Relaxed surfaces of Ca3Mg6Si5 (P63/m)

Miller indices refer to the conventional cell with roughly a = 7.4 Å, c = 12.8 Å. A slab's termination, or an adsorbate's site, needn't be the most stable one. Unless it was free, the lattice is the bulk crystal's, which may come from another functional.

A (11-20) slab (18 Ca, 36 Mg and 30 Si atoms), relaxed in r2SCAN:
84
Lattice="12.6732 0 0 0 13.0605 0 0 0 25.9588" pbc="T T F"
Ca 1.903 3.265 7.897
Ca 6.807 3.265 7.986
Mg 1.951 7.018 8.028
Mg 1.951 12.573 8.028
Ca 10.662 3.265 8.626
Mg 6.798 7.69 8.573
Mg 9.892 7.699 8.596
Mg 6.798 11.901 8.573
Mg 9.892 11.892 8.596
Si 0.241 1.25 9.128
Si 0.241 5.281 9.128
Si 8.416 1.029 9.178
Si 8.416 5.502 9.178
Si 12.47 7.686 9.33
Si 12.47 11.905 9.33
Si 4.173 7.572 9.371
Si 8.323 9.795 9.356
Si 4.173 12.019 9.371
Si 4.369 3.265 9.526
Ca 2.047 9.795 9.806
Mg 5.74 1.032 10.328
Mg 2.778 1.148 10.282
Mg 2.778 5.382 10.282
Mg 5.74 5.498 10.328
Ca 5.676 9.795 10.788
Mg 10.818 0.832 10.927
Mg 10.818 5.699 10.927
Ca 11.009 9.795 10.868
Ca 8.025 3.265 11.364
Mg 8.223 7.245 11.353
Mg 8.223 12.346 11.353
Ca 0.634 3.265 11.47
Mg 0.534 7.576 11.992
Mg 0.534 12.014 11.992
Mg 3.597 7.657 12.108
Mg 3.597 11.933 12.108
Ca 4.313 3.265 12.513
Si 10.708 3.265 12.892
Si 2.141 1.015 13
Si 6.519 1.195 12.956
Si 6.519 5.335 12.956
Si 2.141 5.515 13
Si 10.532 7.545 12.959
Si 6.155 7.725 13.003
Si 6.155 11.865 13.003
Si 10.532 12.045 12.959
Si 1.965 9.795 13.067
Ca 8.36 9.795 13.445
Mg 9.076 1.127 13.851
Mg 9.076 5.403 13.851
Mg 12.139 1.046 13.967
Mg 12.139 5.484 13.967
Ca 12.039 9.795 14.489
Mg 4.45 0.715 14.606
Mg 4.45 5.815 14.606
Ca 4.648 9.795 14.595
Mg 1.856 7.362 15.032
Mg 1.856 12.229 15.032
Ca 1.664 3.265 15.09
Ca 6.998 3.265 15.171
Mg 6.933 7.562 15.631
Mg 6.933 12.029 15.631
Mg 9.895 7.679 15.676
Mg 9.895 11.912 15.676
Ca 10.626 3.265 16.152
Si 8.304 9.795 16.432
Si 8.501 1.041 16.588
Si 0.203 1.155 16.629
Si 4.35 3.265 16.603
Si 0.203 5.375 16.629
Si 8.501 5.489 16.588
Si 4.257 7.559 16.781
Si 12.432 7.78 16.831
Si 12.432 11.811 16.831
Si 4.257 12.032 16.781
Ca 2.011 9.795 17.332
Mg 2.781 1.169 17.363
Mg 5.875 1.159 17.386
Mg 2.781 5.361 17.363
Mg 5.875 5.371 17.386
Mg 10.723 0.488 17.931
Mg 10.723 6.042 17.931
Ca 5.866 9.795 17.972
Ca 10.77 9.795 18.062

A (11-20) slab (18 Ca, 36 Mg and 30 Si atoms), relaxed in r2SCAN with the first 34 atoms held:
84
Lattice="12.6732 0 0 0 13.0605 0 0 0 25.73" pbc="T T F"
Ca 5.802 9.795 10.851
Ca 11.066 9.795 10.903
Mg 10.656 1.007 11.168
Mg 10.656 5.523 11.168
Mg 8.354 7.538 11.205
Mg 8.354 12.053 11.205
Ca 0.535 3.265 11.522
Ca 7.944 3.265 11.47
Mg 0.56 7.538 12.01
Mg 0.56 12.053 12.01
Mg 3.759 7.538 12.174
Mg 3.759 12.053 12.174
Ca 4.195 3.265 12.397
Si 2.112 1.041 13.016
Si 6.337 1.202 13.016
Si 10.561 3.265 13.016
Si 6.337 5.328 13.016
Si 2.112 5.489 13.016
Si 10.561 7.571 13.016
Si 6.337 7.732 13.016
Si 2.112 9.795 13.016
Si 6.337 11.858 13.016
Si 10.561 12.02 13.016
Ca 8.479 9.795 13.635
Mg 8.914 1.007 13.858
Mg 8.914 5.523 13.858
Mg 12.114 1.007 14.021
Mg 12.114 5.523 14.021
Ca 12.138 9.795 14.51
Ca 4.73 9.795 14.562
Mg 4.319 1.007 14.827
Mg 4.319 5.523 14.827
Mg 2.018 7.538 14.863
Mg 2.018 12.053 14.863
Mg 4.261 1.085 7.662
Mg 4.261 5.446 7.662
Ca 1.658 3.265 7.79
Mg 1.816 6.923 7.755
Mg 1.816 12.668 7.755
Ca 6.987 3.265 7.965
Mg 6.841 7.659 8.52
Mg 6.841 11.932 8.52
Mg 10.024 7.607 8.611
Mg 10.024 11.983 8.611
Ca 10.609 3.265 8.733
Si 8.439 1.015 9.275
Si 0.079 1.223 9.256
Si 4.412 3.265 9.332
Si 0.079 5.308 9.256
Si 8.439 5.515 9.275
Si 4.191 7.567 9.348
Si 12.578 7.719 9.322
Si 8.405 9.795 9.274
Si 12.578 11.872 9.322
Si 4.191 12.024 9.348
Ca 2.118 9.795 9.773
Mg 2.636 1.074 10.262
Mg 2.636 5.456 10.262
Mg 5.798 0.962 10.392
Mg 5.798 5.568 10.392
Ca 6.976 3.265 15.149
Ca 1.582 3.265 15.257
Mg 7.014 7.517 15.671
Mg 7.014 12.074 15.671
Mg 10.089 7.453 15.976
Mg 10.089 12.138 15.976
Ca 10.531 3.265 16.364
Si 0.283 0.995 16.566
Si 8.457 1.089 16.566
Si 8.457 5.441 16.566
Si 0.283 5.535 16.566
Si 8.51 9.795 16.574
Si 4.299 3.265 16.69
Si 4.351 7.57 16.743
Si 4.351 12.021 16.743
Si 0.005 7.815 16.785
Si 0.005 11.776 16.785
Mg 2.788 1.049 17.41
Mg 5.94 1.169 17.425
Mg 5.94 5.361 17.425
Mg 2.788 5.481 17.41
Ca 2.214 9.795 17.38
Ca 5.982 9.795 17.974
Ca 11.004 9.795 18.097

A (11-23) slab (24 Ca, 48 Mg and 40 Si atoms), relaxed in r2SCAN:
112
Lattice="12.6732 0 0 6.3366 17.0598 0 0 0 24.9693" pbc="T T F"
Mg 14.792 7.297 7.53
Si 8.338 4.057 7.66
Si 8.43 15.569 7.731
Ca 0.564 1.037 7.835
Ca 7.925 1.013 7.761
Si 12.728 3.948 7.833
Si 12.841 15.432 7.772
Si 14.731 9.957 7.861
Mg 8.297 13.007 7.998
Ca 8.449 9.728 8.102
Mg 10.016 6.053 8.191
Mg 6.989 6.285 8.217
Mg 13.168 12.515 8.183
Mg 2.595 3.911 8.28
Ca 4.269 0.411 8.367
Mg 16.287 12.002 8.426
Mg 5.914 14.846 8.432
Mg 15.293 14.996 8.439
Mg 5.861 3.699 8.749
Si 12.645 6.099 8.728
Ca 12.137 9.055 8.736
Si 6.201 11.624 8.73
Mg 10.522 2.857 8.816
Si 4.248 5.941 8.789
Ca 4.683 8.982 8.799
Mg 10.685 14.349 8.839
Si 10.527 11.603 9.015
Si 10.615 0.046 9.053
Si 8.406 7.646 10.186
Si 6.348 1.624 10.313
Si 2.184 1.878 10.337
Mg 8.37 4.431 10.328
Si 14.847 13.174 10.484
Mg 14.624 10.447 10.568
Si 6.433 13.21 10.573
Mg 13.123 4.027 10.696
Ca 14.76 7.206 10.747
Ca 8.034 15.855 10.68
Ca 13.199 15.784 10.789
Mg 8.954 1.237 11.054
Mg 3.648 4.064 11.095
Mg 10.038 9.814 11.149
Mg 6.826 10.166 11.052
Mg 12.141 12.499 11.11
Mg 9.024 12.647 11.109
Mg 12.149 1.205 11.203
Ca 5.791 6.595 11.432
Ca 16.927 15.229 11.398
Ca 11.035 6.537 11.475
Si 10.543 3.404 11.683
Si 12.574 9.064 11.742
Si 6.238 3.557 11.76
Si 4.218 9.214 11.803
Mg 17.001 11.936 11.784
Mg 4.338 0.727 11.868
Si 10.662 14.798 11.977
Si 2.011 5.2 12.992
Mg 1.998 2.211 13.101
Mg 8.345 8.062 13.185
Si 8.455 10.784 13.166
Si 12.772 10.934 13.227
Si 6.435 16.44 13.209
Si 14.804 16.594 13.286
Ca 6.882 13.403 13.537
Ca 14.311 13.461 13.495
Ca 8.419 4.769 13.571
Mg 6.861 1.733 13.766
Mg 15.308 10.184 13.821
Mg 10.056 1.701 13.915
Mg 3.65 7.35 13.86
Mg 13.205 7.499 13.859
Mg 5.848 9.832 13.918
Mg 9.026 15.933 13.874
Ca 12.147 4.214 14.18
Ca 10.587 12.792 14.222
Ca 4.639 4.142 14.289
Mg 12.224 15.971 14.273
Si 6.24 6.788 14.397
Mg 10.722 9.55 14.401
Si 10.5 6.824 14.485
Si 4.153 1.059 14.632
Mg 16.977 15.566 14.642
Si 12.662 1.314 14.656
Si 16.94 12.352 14.783
Si 8.395 2.892 15.917
Si 14.819 8.394 15.954
Mg 14.662 5.649 16.131
Mg 8.487 0.081 16.153
Si 6.472 8.374 16.24
Ca 13.21 10.943 16.233
Ca 7.99 11.016 16.17
Si 12.702 13.899 16.241
Si 8.425 14.057 16.181
Mg 6.813 16.298 16.22
Mg 10.053 5.001 16.53
Mg 6.759 5.152 16.537
Mg 9.059 7.996 16.543
Ca 2.068 2.527 16.602
Mg 10.078 16.087 16.689
Mg 12.179 7.482 16.787
Mg 5.684 13.713 16.752
Mg 15.33 13.944 16.778
Ca 4.224 10.27 16.867
Mg 4.376 6.99 16.971
Ca 5.773 1.9 17.135
Si 10.616 10.041 17.108
Si 12.619 16.05 17.136
Ca 11.085 1.925 17.208
Si 4.243 4.429 17.238
Si 12.505 4.565 17.197
Si 17.008 15.94 17.31
Mg 10.555 12.701 17.44

A (10-12) slab (18 Ca, 36 Mg and 30 Si atoms), relaxed in r2SCAN with the first 34 atoms held:
84
Lattice="7.3169 0 0 0 18.1986 0 0 0 28.9226" pbc="T T F"
Mg 5.469 4.278 11.809
Si 3.658 13.336 11.9
Si 0 10.371 11.966
Mg 5.506 1.23 12.058
Mg 6.475 12.988 12.211
Ca 5.152 16.03 12.317
Mg 2.653 0.214 13.104
Mg 0.842 3.065 13.059
Ca 1.546 15.284 13.087
Si 3.658 2.766 13.416
Si 0 5.833 13.449
Si 3.658 8.784 13.37
Si 0 17.883 13.37
Ca 3.04 5.812 13.471
Mg 1.847 11.775 13.461
Mg 1.006 8.534 13.907
Mg 6.311 10.76 14.507
Ca 4.277 13.482 14.944
Si 0 1.41 15.044
Mg 5.469 7.519 14.954
Si 3.658 10.51 15.044
Si 0 13.461 14.965
Si 3.658 16.528 14.998
Mg 4.664 0.881 15.31
Ca 5.771 4.01 15.328
Mg 6.475 16.229 15.355
Ca 2.165 3.264 16.097
Mg 0.842 6.306 16.204
Si 0 8.923 16.448
Mg 1.811 18.064 16.357
Si 3.658 5.958 16.514
Mg 1.847 15.016 16.605
Mg 2.817 8.575 16.758
Ca 1.494 11.618 16.865
Mg 1.872 5.9 7.984
Si 3.586 4.082 8.506
Ca 5.056 1.611 8.643
Mg 4.593 7.668 8.592
Mg 6.056 4.824 8.838
Si 7.216 7.181 8.943
Ca 6.781 10.206 8.869
Si 3.798 10.156 9.042
Mg 4.567 12.739 9.145
Mg 5.263 15.754 9.061
Si 7.181 13.095 9.377
Mg 2.62 15.054 9.953
Mg 1.98 11.756 10.33
Si 7.229 2.739 10.413
Si 3.615 5.74 10.376
Si 3.724 17.846 10.383
Ca 0.678 17.969 10.431
Si 0.059 15.089 10.527
Mg 2.684 2.614 10.621
Ca 2.12 8.4 10.723
Mg 0.897 5.343 10.864
Ca 5.782 7.7 11.557
Mg 4.557 10.696 11.63
Mg 6.379 13.962 17.557
Ca 5.196 10.842 17.707
Mg 4.481 16.794 17.665
Si 3.598 1.279 17.987
Ca 6.696 1.427 18.004
Si 0.062 4.412 17.977
Mg 5.433 7.393 17.996
Si 0.024 16.495 17.989
Si 3.68 13.53 18.102
Mg 4.719 4.298 18.466
Mg 2.471 6.211 19.155
Si 3.556 8.995 19.429
Ca 0.567 9.022 19.47
Si 0.084 12.066 19.494
Mg 1.263 14.418 19.572
Mg 1.785 3.022 19.714
Si 7.167 6.157 19.657
Mg 2.707 11.518 19.853
Si 3.713 15.257 19.911
Ca 2.009 17.803 19.891
Mg 5.363 13.3 20.399
Mg 4.587 1.997 20.48
Ca 5.966 17.046 20.619
Si 3.704 4.444 20.942
Si 7.179 1.447 20.998
Mg 6.455 4.035 21.078
Ca 4.842 7.032 21.265

A (10-11) slab (12 Ca, 24 Mg and 20 Si atoms), relaxed in r2SCAN:
56
Lattice="7.3169 0 0 3.6584 14.5165 0 0 0 26.2948" pbc="T T F"
Mg 4.893 4.871 7.839
Si 7.254 6.053 7.893
Ca 6.838 2.205 8.051
Si 3.831 2.306 8.204
Mg 8.265 14.198 8.426
Mg 5.552 12.229 8.472
Mg 1.895 4.426 8.742
Si 3.562 13.754 8.934
Ca 5.365 8.273 9.007
Si 7.269 10.554 9.445
Mg 9.699 11.465 9.628
Si 3.719 5.954 9.976
Ca 8.86 7.982 9.952
Ca 2.108 0.94 10.22
Mg 6.502 5.58 10.359
Mg 4.512 3.416 10.629
Si 7.279 12.721 10.713
Si 7.36 3.054 10.887
Ca 5.802 0.427 11.298
Mg 4.557 12.522 11.404
Mg 1.816 4.971 11.738
Si 3.627 9.942 11.684
Mg 6.451 9.851 11.992
Si 7.357 7.036 12.568
Ca 4.292 7.075 12.606
Mg 9.158 11.804 12.736
Si 3.611 1.986 12.79
Mg 6.376 4.299 13.106
Mg 0.941 1.919 13.189
Si 3.706 4.233 13.505
Mg 9.134 8.931 13.559
Si 3.619 13.699 13.727
Ca 6.683 13.66 13.689
Mg 4.524 10.884 14.303
Mg 5.501 1.248 14.556
Si 7.349 10.793 14.611
Mg 6.418 8.213 14.891
Ca 1.515 5.792 14.997
Si 7.274 3.165 15.408
Si 3.697 8.014 15.582
Mg 2.805 2.802 15.666
Mg 0.815 0.638 15.936
Ca 5.208 5.279 16.075
Si 3.598 0.264 16.319
Ca 9.432 12.754 16.343
Mg 8.593 9.27 16.667
Si 3.706 10.181 16.85
Ca 5.61 12.462 17.288
Si 7.413 6.981 17.361
Mg 5.422 1.793 17.553
Mg 5.423 8.507 17.823
Mg 2.71 6.537 17.869
Si 3.486 3.913 18.091
Ca 7.795 4.014 18.244
Si 0.063 0.166 18.402
Mg 2.424 1.348 18.456

A (11-22) slab (24 Ca, 48 Mg and 40 Si atoms), relaxed in r2SCAN with the first 45 atoms held:
112
Lattice="12.6732 0 0 0 14.9704 0 0 0 28.2633" pbc="T T F"
Ca 8.479 2.879 11.718
Si 6.337 4.981 12.186
Si 0 12.466 12.186
Si 10.561 5.122 12.265
Si 8.449 12.607 12.265
Mg 6.896 14.886 12.389
Ca 4.73 2.426 12.527
Ca 12.138 2.451 12.481
Mg 10.096 14.806 12.532
Ca 7.944 9.634 13.021
Mg 2.577 12.225 13.016
Ca 0.535 9.609 13.067
Mg 5.777 12.145 13.159
Si 2.112 6.938 13.283
Si 4.224 14.423 13.283
Si 6.337 7.079 13.362
Si 0 14.564 13.362
Ca 4.195 9.181 13.83
Mg 2.018 4.248 13.893
Mg 10.656 11.751 13.862
Mg 8.914 6.497 14.001
Mg 12.114 6.417 14.144
Si 8.449 1.393 14.37
Si 10.561 8.879 14.37
Mg 6.896 3.855 14.596
Mg 10.096 3.775 14.739
Mg 4.319 6.024 14.846
Ca 2.142 1.091 14.91
Mg 8.354 13.491 14.878
Si 0 3.193 15.378
Si 6.337 10.678 15.378
Si 4.224 3.334 15.457
Si 2.112 10.819 15.457
Mg 0.56 13.098 15.581
Ca 11.066 0.638 15.718
Ca 5.802 0.663 15.673
Mg 3.759 13.018 15.724
Ca 1.607 7.846 16.213
Mg 8.914 10.437 16.208
Ca 6.872 7.821 16.258
Mg 12.114 10.357 16.351
Si 8.449 5.15 16.474
Si 10.561 12.635 16.474
Si 0 5.291 16.553
Si 6.337 12.776 16.553
Mg 1.475 8.602 7.85
Si 8.422 4.992 8.219
Mg 6.874 7.154 8.359
Mg 9.934 7.206 8.413
Mg 8.487 2.353 8.517
Ca 2.124 5.11 8.5
Mg 4.074 9.511 8.599
Si 12.503 6.86 8.922
Si 4.295 6.886 9.119
Si 6.294 14.179 9.07
Si 2.055 14.341 9.164
Mg 0.736 1.652 9.319
Mg 3.821 1.272 9.364
Ca 5.797 4.239 9.368
Ca 11.038 4.312 9.367
Ca 1.589 11.46 9.743
Ca 6.919 11.438 9.877
Mg 8.76 14.372 9.876
Si 10.634 1.345 9.971
Si 6.439 1.369 10.024
Si 8.408 8.761 10.034
Si 0.029 8.935 10.169
Mg 12.241 14.174 10.221
Ca 10.517 10.954 10.603
Mg 4.252 13.37 10.561
Mg 8.342 6.039 10.783
Si 2.172 3.31 10.934
Mg 2.578 8.296 10.852
Mg 5.801 8.221 10.952
Si 4.283 10.648 11.158
Mg 0.526 5.752 11.368
Mg 3.792 5.61 11.558
Mg 10.673 7.803 11.604
Mg 2.07 0.244 11.729
Ca 10.507 7.341 17.023
Mg 4.274 10.019 17.011
Mg 2.536 4.615 17.233
Mg 8.284 2.508 17.31
Mg 5.772 4.57 17.306
Si 2.104 14.543 17.454
Mg 0.6 1.992 17.828
Si 4.166 6.962 17.8
Mg 10.683 4.21 17.956
Mg 2.103 11.888 18.15
Mg 3.684 1.905 18.158
Ca 8.51 14.279 18.163
Mg 6.765 11.079 18.532
Si 6.263 1.241 18.63
Si 10.631 1.505 18.697
Si 12.547 8.89 18.682
Si 8.373 8.939 18.754
Mg 10.255 10.884 18.856
Ca 12.203 13.848 18.9
Ca 4.675 13.778 18.965
Ca 7.942 5.919 19.362
Ca 0.568 6.03 19.399
Mg 5.595 8.608 19.412
Mg 2.488 9.039 19.353
Si 6.608 3.341 19.589
Si 2.001 3.409 19.613
Si 4.285 10.904 19.578
Si 0.062 11.041 19.635
Ca 4.237 4.988 20.234
Mg 10.495 7.914 20.206
Mg 9.121 3.071 20.322
Mg 12.169 3.131 20.379
Si 10.588 5.301 20.504

A (10-13) slab (18 Ca, 36 Mg and 30 Si atoms), relaxed in r2SCAN:
84
Lattice="7.3169 0 0 3.6584 23.0641 0 0 0 25.7588" pbc="T T F"
Ca 1.351 4.298 7.698
Mg 5.495 11.142 8.087
Mg 8.791 19.893 8.067
Ca 6.137 15.063 8.217
Mg 10.113 22.685 8.213
Mg 2.585 7.388 8.36
Si 7.515 22.18 8.421
Si 7.37 6.707 8.523
Mg 8.286 10.126 8.869
Ca 4.272 2.009 8.979
Si 7.349 17.615 8.959
Si 7.319 2.083 9.061
Si 3.565 9.764 9.079
Mg 4.509 17.926 9.13
Si 3.598 5.033 9.536
Si 7.202 12.588 9.524
Si 3.675 20.419 9.539
Ca 2.937 12.692 9.718
Mg 6.414 20.1 9.727
Mg 6.327 4.578 9.834
Si 3.808 15.501 9.964
Mg 4.7 7.451 10.398
Si 7.309 8.155 10.354
Ca 5.275 22.997 10.387
Mg 8.547 15.611 10.472
Mg 9.108 18.746 10.771
Mg 1.818 3.225 10.922
Mg 1.689 6.202 11.168
Ca 8.897 22.09 11.177
Ca 5.716 10.485 11.273
Mg 5.535 14.003 11.365
Mg 6.367 17.405 11.494
Mg 6.357 2.036 11.697
Ca 2.155 9.664 11.816
Si 3.707 1.512 11.881
Si 3.661 17.009 11.875
Mg 4.468 4.775 12.213
Si 7.244 4.495 12.543
Mg 8.128 12.624 12.549
Ca 4.315 19.996 12.491
Si 7.306 19.94 12.639
Si 3.611 12.242 12.725
Si 7.365 15.168 13.033
Si 3.669 7.47 13.119
Mg 2.847 14.786 13.21
Si 3.731 22.915 13.215
Ca 6.661 7.415 13.268
Mg 6.507 22.635 13.546
Si 3.61 2.834 13.878
Si 7.314 10.401 13.884
Ca 8.82 17.747 13.942
Mg 0.96 2.31 14.062
Mg 4.608 10.006 14.265
Mg 5.441 13.407 14.394
Ca 5.259 16.925 14.486
Ca 2.078 5.32 14.582
Mg 9.286 21.209 14.59
Mg 5.499 1.121 14.837
Mg 1.867 8.664 14.988
Mg 2.428 11.799 15.286
Ca 5.7 4.414 15.372
Si 3.666 19.255 15.404
Mg 6.275 19.96 15.361
Si 7.167 11.909 15.795
Mg 4.648 22.832 15.925
Mg 4.561 7.31 16.032
Ca 8.039 14.718 16.041
Si 7.3 6.992 16.219
Si 3.773 14.823 16.235
Si 7.378 22.377 16.223
Mg 6.466 9.484 16.629
Si 7.315 2.263 16.698
Si 7.41 17.646 16.679
Ca 3.045 2.337 16.78
Si 3.626 9.795 16.8
Mg 10.007 17.284 16.89
Si 3.605 20.703 17.236
Si 3.46 5.23 17.338
Mg 8.391 20.022 17.399
Mg 0.862 4.725 17.545
Ca 4.839 12.347 17.542
Mg 2.185 7.518 17.692
Mg 5.48 16.268 17.672
Ca 5.966 0.048 18.061

A (20-23) slab (24 Ca, 48 Mg and 40 Si atoms), relaxed in r2SCAN:
112
Lattice="7.3169 0 0 3.6584 32.3061 0 0 0 24.7824" pbc="T T F"
Mg 1.774 3.19 7.885
Si 7.045 11.498 7.988
Ca 5.647 14.154 8.019
Mg 9.276 25.649 8.099
Si 3.514 0.759 8.192
Si 3.635 8.476 8.305
Si 7.419 19.264 8.324
Ca 6.834 30.018 8.328
Mg 0.966 0.168 8.377
Ca 8.698 21.886 8.383
Mg 4.659 27.432 8.427
Mg 6.403 8.749 8.5
Mg 4.509 10.935 8.455
Ca 4.43 5.649 8.645
Si 3.844 29.945 8.564
Si 7.421 5.247 8.779
Ca 1.857 13.51 8.776
Si 3.477 16.154 8.839
Mg 8.094 16.702 8.839
Mg 2.709 18.738 8.759
Si 3.628 23.784 8.779
Mg 6.373 2.757 8.901
Si 7.259 26.977 8.885
Ca 5.301 21.266 9.107
Mg 6.072 24.646 9.124
Mg 1.731 10.174 9.315
Si 3.836 2.744 9.398
Mg 9.269 31.779 9.545
Mg 5.451 17.81 9.807
Mg 1.795 7.162 9.87
Si 3.648 25.671 10.437
Ca 9.494 28.432 10.414
Si 7.115 14.835 10.495
Mg 4.447 8.727 10.839
Si 3.478 12.013 10.84
Si 7.395 1.142 10.882
Ca 6.555 11.865 10.948
Si 7.288 22.806 10.919
Mg 2.876 0.811 11.037
Mg 4.455 14.648 10.993
Ca 1.585 3.959 11.058
Mg 8.253 25.392 11.065
Mg 4.602 30.808 11.096
Si 7.298 8.839 11.201
Si 3.685 19.821 11.171
Mg 2.832 22.692 11.219
Mg 6.427 6.289 11.32
Mg 2.616 16.957 11.3
Ca 7.9 19.739 11.26
Si 7.442 30.518 11.311
Ca 5.859 27.827 11.405
Si 3.723 5.973 11.57
Si 7.245 16.878 11.724
Ca 5.261 3.331 11.928
Mg 1.724 13.812 12.155
Mg 5.504 24.488 12.206
Mg 5.472 21.481 12.577
Mg 9.251 32.157 12.627
Ca 2.056 10.332 12.855
Si 3.73 29.091 13.059
Si 3.594 7.69 13.212
Ca 5.117 18.142 13.377
Mg 0.89 7.374 13.462
Si 3.533 15.451 13.472
Ca 3.075 26.23 13.523
Mg 8.36 29.012 13.482
Si 7.336 4.824 13.582
Mg 8.143 23.277 13.564
Si 7.29 26.148 13.611
Ca 5.732 9.704 13.724
Mg 4.44 12.852 13.745
Mg 6.374 15.161 13.686
Mg 2.722 20.577 13.718
Ca 0.762 1.798 13.835
Mg 6.52 31.321 13.789
Si 3.839 1.65 13.943
Mg 2.87 4.936 13.943
Si 7.239 12.521 13.9
Si 3.688 23.163 13.863
Si 7.327 20.297 14.345
Si 3.86 31.134 14.287
Ca 8.798 17.537 14.368
Mg 5.521 6.501 14.913
Mg 5.524 28.159 14.975
Mg 1.706 14.19 15.237
Si 3.48 10.919 15.384
Mg 5.586 3.489 15.468
Mg 4.903 21.323 15.659
Ca 5.675 24.703 15.676
Mg 8.261 10.906 15.881
Si 3.717 18.992 15.897
Mg 10.199 29.267 15.943
Si 7.498 29.815 15.944
Ca 5.46 0.153 16.006
Si 7.212 8.416 16.003
Si 7.347 22.185 16.003
Mg 8.266 27.231 16.024
Ca 2.887 8.014 16.137
Si 7.132 16.024 16.219
Mg 2.808 2.728 16.328
Mg 0.914 4.914 16.283
Mg 6.351 13.495 16.406
Mg 6.316 18.537 16.356
Ca 9.594 24.083 16.399
Si 3.682 5.187 16.477
Ca 4.142 15.951 16.454
Si 3.556 26.705 16.459
Si 3.803 12.904 16.591
Mg 9.016 20.32 16.683
Si 0.272 2.165 16.794
Ca 5.328 31.815 16.764
Mg 5.543 10.473 16.897
